Relaxed structures: P21/m MoTe2(001) on I41/amd LuVO4(100)

2 cells of MoTe2(001) on 1 of LuVO4(100), with [100] along [001]; the film is strained by −0.7% and −2.1% in the plane and +2.5% along its normal. The learned potential PET-MAD placed the film on the substrate, for up to three pairs of terminations. DFT then relaxed up to 6 Å on each side of the interface, with the rest of the substrate held and the rest of the film rigid, and the same atoms of each slab alone.

The interface (12 Lu, 8 Mo, 48 O, 16 Te and 12 V atoms), relaxed in r2SCAN+rVV10:
96
Lattice="6.1948 0 0 0 6.9453 0 0 0 48" pbc="T T F"
O 5.841 0.002 7.362
O 5.006 3.467 7.363
O 3.526 1.289 8.495
O 1.124 2.176 8.492
V 6.175 3.471 8.538
O 1.127 4.762 8.49
O 3.53 5.65 8.491
V 4.675 6.943 8.54
Lu 3.127 3.471 8.698
Lu 1.526 6.943 8.698
O 5.135 3.471 9.924
O 5.713 6.94 9.926
O 2.656 3.472 10.819
O 1.995 6.941 10.821
V 3.088 -0.001 12.132
Lu 6.176 0.002 12.101
O 4.177 1.303 12.13
O 0.476 2.168 12.129
V 1.562 3.473 12.13
Lu 4.672 3.473 12.099
O 0.471 4.775 12.13
O 4.173 5.638 12.135
O 2.002 0 13.439
O 2.644 3.473 13.439
O 5.741 0 14.292
O 5.1 3.473 14.292
Lu 1.549 0 15.602
V 4.646 0 15.602
O 3.551 1.31 15.602
O 1.095 2.163 15.602
V 0 3.473 15.602
Lu 3.097 3.473 15.602
O 1.095 4.782 15.602
O 3.551 5.636 15.602
O 5.741 0 16.911
O 5.1 3.473 16.911
O 2.002 0 17.765
O 2.644 3.473 17.765
Lu 0 0 19.074
V 3.097 0 19.074
O 4.192 1.31 19.074
O 0.454 2.163 19.074
V 1.549 3.473 19.074
Lu 4.646 3.473 19.074
O 0.454 4.782 19.074
O 4.192 5.636 19.074
O 2.002 0 20.384
O 2.644 3.473 20.384
O 5.741 0 21.237
O 5.1 3.473 21.237
V 4.647 0.001 22.54
O 3.554 1.305 22.536
O 1.094 2.168 22.536
V 0.002 3.474 22.538
O 1.095 4.778 22.534
O 3.555 5.641 22.537
Lu 1.562 0.001 22.555
Lu 3.09 3.474 22.55
O 5.753 0.001 23.844
O 5.092 3.474 23.843
O 2.015 0.001 24.707
O 2.643 3.475 24.698
Lu 0.018 0.003 25.96
V 1.57 3.475 26.05
Lu 4.629 3.475 25.959
V 3.076 0.003 26.068
O 4.22 1.302 26.118
O 0.426 2.174 26.098
O 0.425 4.776 26.099
O 4.22 5.648 26.121
O 1.923 0.003 27.267
O 2.714 3.475 27.254
Te 5.576 0.006 29.416
Te 5.569 3.478 29.426
Te 2.461 1.744 30.021
Te 2.461 5.213 30.021
Mo 0.012 1.731 31.38
Mo 0.012 5.226 31.38
Mo 3.973 0.006 31.593
Mo 3.976 3.478 31.599
Te 1.54 0.006 32.973
Te 1.534 3.479 32.96
Te 4.597 1.74 33.559
Te 4.597 5.216 33.559
Te 1.207 1.748 36.601
Te 1.207 5.221 36.601
Te 4.318 0.006 37.18
Te 4.318 3.479 37.18
Mo 0.557 0.009 38.569
Mo 0.557 3.481 38.569
Mo 2.799 1.743 38.778
Mo 2.799 5.216 38.778
Te 5.229 1.744 40.189
Te 5.229 5.216 40.189
Te 2.149 0.008 40.745
Te 2.149 3.481 40.745

The slab of I41/amd LuVO4(100) alone (12 Lu, 48 O and 12 V atoms), relaxed in r2SCAN+rVV10:
72
Lattice="6.1948 0 0 0 6.9453 0 0 0 33.6" pbc="T T F"
O 5.841 0.002 6.824
O 5.006 3.467 6.825
O 3.526 1.289 7.957
O 1.124 2.176 7.954
V 6.175 3.471 8
O 1.127 4.762 7.952
O 3.53 5.65 7.953
V 4.675 6.943 8.002
Lu 3.127 3.471 8.159
Lu 1.526 6.943 8.159
O 5.135 3.471 9.386
O 5.713 6.94 9.388
O 2.656 3.472 10.281
O 1.995 6.941 10.283
V 3.088 -0.001 11.594
Lu 6.176 0.002 11.563
O 4.177 1.303 11.592
O 0.476 2.168 11.591
V 1.562 3.473 11.592
Lu 4.672 3.473 11.56
O 0.471 4.775 11.592
O 4.173 5.638 11.597
O 2.002 0 12.901
O 2.644 3.473 12.901
O 5.741 0 13.754
O 5.1 3.473 13.754
Lu 1.549 0 15.063
V 4.646 0 15.063
O 3.551 1.31 15.063
O 1.095 2.163 15.063
V 0 3.473 15.063
Lu 3.097 3.473 15.063
O 1.095 4.782 15.063
O 3.551 5.636 15.063
O 5.741 0 16.373
O 5.1 3.473 16.373
O 2.002 0 17.227
O 2.644 3.473 17.227
Lu 0 0 18.536
V 3.097 0 18.536
O 4.192 1.31 18.536
O 0.454 2.163 18.536
V 1.549 3.473 18.536
Lu 4.646 3.473 18.536
O 0.454 4.782 18.536
O 4.192 5.636 18.536
O 2.002 0 19.846
O 2.644 3.473 19.846
O 5.741 0 20.699
O 5.1 3.473 20.699
Lu 1.563 0 22.024
V 4.647 0 21.999
O 3.556 1.305 21.998
O 1.089 2.167 21.998
Lu 3.083 3.473 22.024
V 6.193 3.473 21.999
O 1.09 4.778 21.997
O 3.557 5.64 21.998
O 5.76 0 23.3
O 5.08 3.473 23.3
O 2.024 0 24.175
O 2.622 3.473 24.175
Lu 0.03 0.001 25.401
Lu 4.616 3.473 25.401
V 3.073 0.001 25.555
O 4.227 1.295 25.594
O 0.419 2.179 25.594
V 1.572 3.473 25.555
O 0.419 4.768 25.594
O 4.226 5.651 25.595
O 1.902 0.001 26.727
O 2.743 3.473 26.727

The strained slab of P21/m MoTe2(001) alone (8 Mo and 16 Te atoms), relaxed in r2SCAN+rVV10:
24
Lattice="6.1948 0 0 0 6.9453 0 0 0 25.6" pbc="T T F"
Te 5.666 0.01 7.158
Te 5.669 3.482 7.162
Te 2.512 1.745 7.732
Te 2.512 5.218 7.731
Mo 0.078 1.742 9.121
Mo 0.078 5.223 9.121
Mo 4.043 0.005 9.321
Mo 4.044 3.479 9.321
Te 1.605 0.007 10.698
Te 1.604 3.48 10.694
Te 4.64 1.742 11.283
Te 4.64 5.214 11.284
Te 1.096 1.752 14.273
Te 1.096 5.224 14.273
Te 4.207 0.01 14.852
Te 4.207 3.483 14.852
Mo 0.446 0.012 16.241
Mo 0.446 3.485 16.241
Mo 2.688 1.747 16.45
Mo 2.688 5.22 16.45
Te 5.119 1.747 17.861
Te 5.119 5.22 17.861
Te 2.039 0.012 18.416
Te 2.039 3.485 18.416

The interface (12 Lu, 8 Mo, 48 O, 16 Te and 12 V atoms), relaxed in r2SCAN+rVV10:
96
Lattice="6.1948 0 0 0 6.9453 0 0 0 48" pbc="T T F"
O 5.841 0.002 7.361
O 5.006 3.467 7.361
O 3.526 1.289 8.493
O 1.124 2.176 8.49
V 6.175 3.471 8.536
O 1.127 4.762 8.488
O 3.53 5.65 8.489
V 4.675 6.943 8.538
Lu 3.127 3.471 8.696
Lu 1.526 6.943 8.696
O 5.135 3.471 9.922
O 5.713 6.94 9.925
O 2.656 3.472 10.817
O 1.995 6.941 10.819
V 3.088 -0.001 12.13
Lu 6.176 0.002 12.099
O 4.177 1.303 12.128
O 0.476 2.168 12.127
V 1.562 3.473 12.128
Lu 4.672 3.473 12.097
O 0.471 4.775 12.129
O 4.173 5.638 12.133
O 2.002 0 13.437
O 2.644 3.473 13.437
O 5.741 0 14.29
O 5.1 3.473 14.29
Lu 1.549 0 15.6
V 4.646 0 15.6
O 3.551 1.31 15.6
O 1.095 2.163 15.6
V 0 3.473 15.6
Lu 3.097 3.473 15.6
O 1.095 4.782 15.6
O 3.551 5.636 15.6
O 5.741 0 16.91
O 5.1 3.473 16.91
O 2.002 0 17.763
O 2.644 3.473 17.763
Lu 0 0 19.072
V 3.097 0 19.072
O 4.192 1.31 19.072
O 0.454 2.163 19.072
V 1.549 3.473 19.072
Lu 4.646 3.473 19.072
O 0.454 4.782 19.072
O 4.192 5.636 19.072
O 2.002 0 20.382
O 2.644 3.473 20.382
O 5.741 0 21.235
O 5.1 3.473 21.235
Lu 1.555 0.001 22.549
V 4.643 0.001 22.536
O 3.55 1.306 22.533
O 1.088 2.168 22.536
V 6.192 3.473 22.539
O 1.09 4.777 22.534
O 3.552 5.641 22.533
Lu 3.083 3.474 22.554
O 5.746 0.001 23.842
O 5.084 3.475 23.843
O 2.001 0 24.698
O 2.623 3.473 24.705
Lu 0.012 0.002 25.958
Lu 4.625 3.474 25.959
V 3.07 0.001 26.052
O 4.214 1.302 26.097
O 0.418 2.175 26.119
V 1.564 3.474 26.068
O 0.42 4.774 26.119
O 4.213 5.645 26.101
O 1.924 0.003 27.254
O 2.716 3.474 27.266
Te 5.207 0.005 29.421
Te 5.192 3.478 29.423
Te 2.106 1.74 30.021
Te 2.106 5.216 30.022
Mo 4.557 1.743 31.376
Mo 4.557 5.213 31.376
Mo 0.596 0.005 31.604
Mo 0.596 3.478 31.601
Te 3.036 0.005 32.966
Te 3.034 3.478 32.968
Te 6.152 1.743 33.56
Te 6.152 5.213 33.56
Te 2.684 1.745 36.605
Te 2.684 5.218 36.605
Te 5.756 0.009 37.177
Te 5.756 3.481 37.177
Mo 3.331 0.007 38.575
Mo 3.331 3.479 38.575
Mo 1.087 1.739 38.775
Mo 1.087 5.212 38.775
Te 4.851 1.737 40.195
Te 4.851 5.21 40.195
Te 1.732 0.003 40.743
Te 1.732 3.476 40.743

The strained slab of P21/m MoTe2(001) alone (8 Mo and 16 Te atoms), relaxed in r2SCAN+rVV10:
24
Lattice="6.1948 0 0 0 6.9453 0 0 0 25.6" pbc="T T F"
Te 5.165 0.004 7.16
Te 5.169 3.477 7.155
Te 2.114 1.741 7.734
Te 2.114 5.213 7.735
Mo 4.551 1.746 9.114
Mo 4.551 5.208 9.114
Mo 0.583 0.004 9.331
Mo 0.584 3.475 9.33
Te 3.027 0.003 10.69
Te 3.026 3.476 10.695
Te 6.152 1.739 11.287
Te 6.152 5.213 11.287
Te 2.517 1.748 14.278
Te 2.517 5.221 14.278
Te 5.589 0.012 14.85
Te 5.589 3.485 14.85
Mo 3.164 0.01 16.248
Mo 3.164 3.482 16.248
Mo 0.92 1.742 16.448
Mo 0.92 5.215 16.448
Te 4.684 1.741 17.868
Te 4.684 5.213 17.868
Te 1.565 0.007 18.416
Te 1.565 3.479 18.416
